Relaxed point defects in Zr5Ir3N (P63/mcm)

Each is one defect in a periodic cell, named by the atoms that it adds and removes. Nearby atoms may have rearranged, and its site needn't be the most stable one. Unless it was free, the lattice is the bulk crystal's, which may come from another functional.

One interstitial H atom (HIr6N2Zr10), relaxed in r2SCAN with the lattice free:
19
Lattice="-0.0117 -0.0202 -5.5849 -8.0172 -0.0215 -0.0167 -3.9899 6.9539 0.0168" pbc="T T T"
Zr -0.94 1.567 -4.257
Ir -2.373 4.069 -4.275
Zr -10.179 6.901 -4.256
Ir -7.296 6.911 -4.275
Zr -4.922 5.338 -4.18
Ir -6.396 2.785 -4.063
Zr -3.925 2.237 -2.842
Zr -8.107 4.651 -2.842
N -4.001 6.933 -2.837
Ir -5.622 4.126 -1.605
Zr -7.125 1.524 -1.511
Ir -1.638 2.832 -1.388
Zr -3.088 5.324 -1.418
Ir -8.735 6.929 -1.388
Zr -5.851 6.92 -1.418
H -6.227 3.078 -0.254
Zr -4.07 2.34 -0.05
Zr -7.945 4.577 -0.05
N -3.997 6.94 -0.038
